Relaxed point defects in CdZnTeSe (R3m)

Each is one defect in a periodic cell, named by the atoms that it adds and removes. Nearby atoms may have rearranged, and its site needn't be the most stable one. Unless it was free, the lattice is the bulk crystal's, which may come from another functional.

One interstitial H atom (Cd12HSe12Te12Zn12, charge +1), relaxed in r2SCAN:
49
Lattice="-8.6633 2.5009 -7.0633 -2.1658 -8.7531 -7.0633 -10.8292 1.2504 7.0633" pbc="T T T"
Te -10.823 -6.255 -11.242
Zn -10.839 -3.739 -10.425
Se -4.329 -7.497 -7.974
Se -10.825 -3.754 -7.975
Se -15.168 -3.728 -8
Se -6.467 -3.737 -7.98
Se -8.655 -0.015 -7.978
Cd -13.014 -4.988 -7.135
Cd -8.634 -4.985 -7.137
Cd -4.334 -5.006 -7.054
Cd -10.838 -1.259 -7.089
Cd -6.498 -1.255 -7.052
Cd -15.143 -1.241 -7.063
Cd -17.17 -5.1 -6.983
Cd -8.818 2.401 -6.97
Te -13.047 -4.958 -4.279
Te -8.613 -4.974 -4.285
Te -10.821 -1.23 -4.26
Te -12.968 2.488 -4.257
Te -17.307 -5.01 -4.189
Te -4.336 -5.007 -4.236
Te -6.497 -1.252 -4.234
Te -19.482 -1.241 -4.201
Te -15.155 -1.247 -4.245
Zn -10.834 -6.248 -4.143
Zn -15.161 -6.3 -3.35
Zn -6.482 -6.296 -3.382
Zn -17.308 -2.498 -3.36
Zn -12.968 -2.454 -3.375
Zn -8.684 -2.468 -3.381
Zn -4.346 -2.515 -3.363
Zn -15.107 1.249 -3.368
Zn -10.823 1.244 -3.333
Zn -6.488 1.232 -3.347
H -10.824 -6.293 -1.955
Se -13.008 -2.502 -0.929
Se -8.645 -2.52 -0.936
Se -4.326 -2.5 -0.919
Se -15.162 1.234 -0.923
Se -10.834 1.244 -0.891
Se -6.493 1.251 -0.9
Se -10.823 -6.263 -0.475
Cd -8.66 -0.027 -0.063
Cd -13.004 -0.012 -0.014
Cd -4.335 -0.008 -0.023
Cd -10.833 -3.583 0.064
Te -8.651 -0.061 2.792
Te -13.01 -0.013 2.813
Zn -10.866 -1.239 3.706

One interstitial H atom (Cd25HSe25Te25Zn25, charge -1), loosely relaxed in r2SCAN:
101
Lattice="-10.8292 -6.2522 7.0633 0 12.5044 7.0633 -10.8292 6.2522 -7.0633" pbc="T T T"
Te -10.829 6.253 -4.242
Zn -13.004 4.997 -3.376
Zn -8.651 4.991 -3.392
Zn -10.833 8.769 -3.393
Se -8.616 4.959 -0.961
Se -10.847 8.82 -0.963
Se -15.153 1.245 -0.919
Se -6.496 1.245 -0.92
Se -19.492 1.254 -0.922
Se -10.83 1.29 -0.923
Se -2.161 1.259 -0.919
Se -17.329 5.015 -0.919
Se -13.038 4.98 -0.943
Se -4.326 5.025 -0.921
Se -15.132 8.738 -0.923
Se -6.576 8.71 -0.91
Se -13.001 12.512 -0.919
Se -8.643 12.502 -0.921
Se -10.822 16.26 -0.92
Cd -12.968 0.009 -0.004
Cd -8.685 0.021 -0.003
Cd -15.18 3.741 -0.001
Cd -6.469 3.744 -0.009
Cd -10.829 3.825 0.02
Cd -8.803 7.425 0.043
Cd -17.308 7.523 -0.003
Cd -12.936 7.472 0.018
Cd -4.372 7.537 -0.008
Cd -15.156 11.228 -0.002
Cd -6.49 11.204 -0.008
Cd -10.824 11.285 -0.009
H -10.789 6.277 0.831
Zn -10.815 6.256 2.448
Te -17.322 0.003 2.802
Te -12.997 0 2.826
Te -8.653 0.001 2.828
Te -4.332 0.006 2.808
Te -10.83 3.647 2.843
Te -15.17 3.747 2.832
Te -19.488 3.754 2.802
Te -6.494 3.756 2.824
Te -2.172 3.759 2.802
Te -17.328 7.501 2.828
Te -4.31 7.508 2.824
Te -13.083 7.552 2.841
Te -15.155 11.263 2.828
Te -10.825 11.256 2.825
Te -6.484 11.27 2.824
Te -12.99 15.004 2.808
Te -8.661 14.998 2.802
Te -8.552 7.567 2.859
Zn -15.162 -1.251 3.692
Zn -10.826 -1.251 3.688
Zn -6.491 -1.255 3.694
Zn -17.332 2.497 3.717
Zn -13.016 2.491 3.742
Zn -8.642 2.49 3.736
Zn -4.335 2.506 3.701
Zn -15.179 6.239 3.741
Zn -6.456 6.248 3.738
Zn -19.493 6.251 3.692
Zn -2.149 6.256 3.694
Zn -17.325 10.006 3.688
Zn -12.993 10.024 3.736
Zn -8.648 10.04 3.739
Zn -4.318 10.012 3.687
Zn -15.161 13.762 3.694
Zn -10.827 13.75 3.702
Zn -6.486 13.768 3.693
Se -10.826 6.257 5.933
Se -10.827 -1.236 6.139
Se -17.315 10.002 6.139
Se -4.33 10.007 6.139
Se -13.014 2.53 6.184
Se -8.651 2.524 6.18
Se -15.148 6.225 6.183
Se -6.495 6.236 6.183
Se -12.971 10.007 6.179
Se -8.679 10.018 6.183
Cd -12.995 -2.486 7.039
Cd -8.663 -2.494 7.04
Cd -10.833 1.274 7.039
Cd -12.866 5.079 7.036
Cd -8.769 5.073 7.03
Cd -10.823 8.628 7.03
Cd -19.481 8.749 7.039
Cd -15.144 8.741 7.039
Cd -6.505 8.751 7.038
Cd -2.165 8.759 7.045
Cd -17.323 12.504 7.04
Cd -4.328 12.506 7.045
Cd -10.827 -6.249 7.06
Te -10.821 1.256 9.878
Te -12.982 5.011 9.873
Te -8.657 5.006 9.869
Te -15.152 8.758 9.878
Te -10.823 8.758 9.869
Te -6.496 8.754 9.878
Zn -10.82 3.763 10.753
Zn -12.979 7.506 10.754
Zn -8.668 7.5 10.75

One interstitial H atom (Cd25HSe25Te25Zn25, atomic moments summing to 0.6 μB), relaxed in r2SCAN:
101
Lattice="-10.8292 -6.2522 7.0633 0 12.5044 7.0633 -10.8292 6.2522 -7.0633" pbc="T T T"
Te -10.831 6.253 -4.261
Zn -12.992 5.007 -3.373
Zn -8.672 5.004 -3.372
Zn -10.834 8.745 -3.373
Se -19.487 1.251 -0.947
Se -15.155 1.258 -0.933
Se -10.829 1.263 -0.945
Se -6.5 1.264 -0.934
Se -2.161 1.253 -0.947
Se -17.322 5.005 -0.933
Se -12.994 5.012 -0.923
Se -8.676 5.008 -0.925
Se -4.339 5.005 -0.935
Se -10.84 8.75 -0.924
Se -6.512 8.747 -0.941
Se -15.162 8.757 -0.946
Se -12.993 12.503 -0.934
Se -8.667 12.498 -0.932
Se -10.825 16.257 -0.948
Cd -15.156 3.759 -0.024
Cd -10.835 3.756 -0.003
Cd -6.511 3.766 -0.024
Cd -13.008 7.511 -0.003
Cd -8.678 7.504 -0.006
Cd -10.833 11.245 -0.023
H -10.92 6.273 1.668
Te -17.335 -0.005 2.801
Te -13.002 -0.015 2.802
Te -8.652 -0.014 2.802
Te -4.324 0 2.802
Te -10.828 3.636 2.812
Te -19.498 3.741 2.804
Te -15.164 3.746 2.808
Te -2.162 3.744 2.799
Te -6.496 3.753 2.805
Te -17.347 7.499 2.803
Te -4.312 7.503 2.804
Te -13.1 7.565 2.816
Te -8.564 7.561 2.809
Te -15.17 11.273 2.801
Te -10.829 11.26 2.806
Te -6.488 11.273 2.806
Te -12.993 15.016 2.804
Te -8.666 15.016 2.802
Zn -10.821 6.252 3.41
Zn -15.171 -1.258 3.679
Zn -10.826 -1.269 3.659
Zn -6.485 -1.258 3.681
Zn -17.331 2.492 3.676
Zn -13.026 2.465 3.703
Zn -8.63 2.467 3.701
Zn -4.33 2.5 3.67
Zn -19.507 6.24 3.684
Zn -15.212 6.234 3.705
Zn -6.452 6.245 3.703
Zn -2.151 6.244 3.68
Zn -17.335 10.006 3.662
Zn -4.314 10.013 3.664
Zn -13.007 10.055 3.704
Zn -8.65 10.05 3.703
Zn -15.16 13.769 3.683
Zn -10.828 13.762 3.673
Zn -6.496 13.774 3.681
Se -10.829 6.258 5.935
Se -10.825 -1.262 6.109
Se -13.001 2.5 6.14
Se -8.659 2.504 6.137
Se -15.166 6.248 6.141
Se -6.494 6.258 6.141
Se -17.332 10.011 6.111
Se -12.991 10.013 6.139
Se -8.662 10.016 6.141
Se -4.318 10.016 6.115
Cd -12.997 -2.501 7.029
Cd -8.66 -2.505 7.036
Cd -10.828 1.239 7.014
Cd -15.173 1.253 7.038
Cd -6.492 1.254 7.038
Cd -17.331 4.992 7.041
Cd -12.943 5.031 6.976
Cd -8.709 5.035 6.974
Cd -4.329 5 7.037
Cd -10.824 8.703 6.975
Cd -19.493 8.753 7.03
Cd -15.165 8.759 7.016
Cd -6.484 8.767 7.019
Cd -2.158 8.756 7.035
Cd -17.324 12.508 7.032
Cd -12.987 12.515 7.039
Cd -8.667 12.52 7.037
Cd -4.328 12.516 7.032
Te -12.977 5.009 9.816
Te -8.669 5.008 9.812
Te -10.822 8.737 9.814
Te -10.827 1.244 9.852
Te -15.162 8.756 9.853
Te -6.491 8.756 9.855
Zn -10.822 3.749 10.722
Zn -12.988 7.502 10.724
Zn -8.657 7.498 10.724
Cd -10.824 6.253 14.096
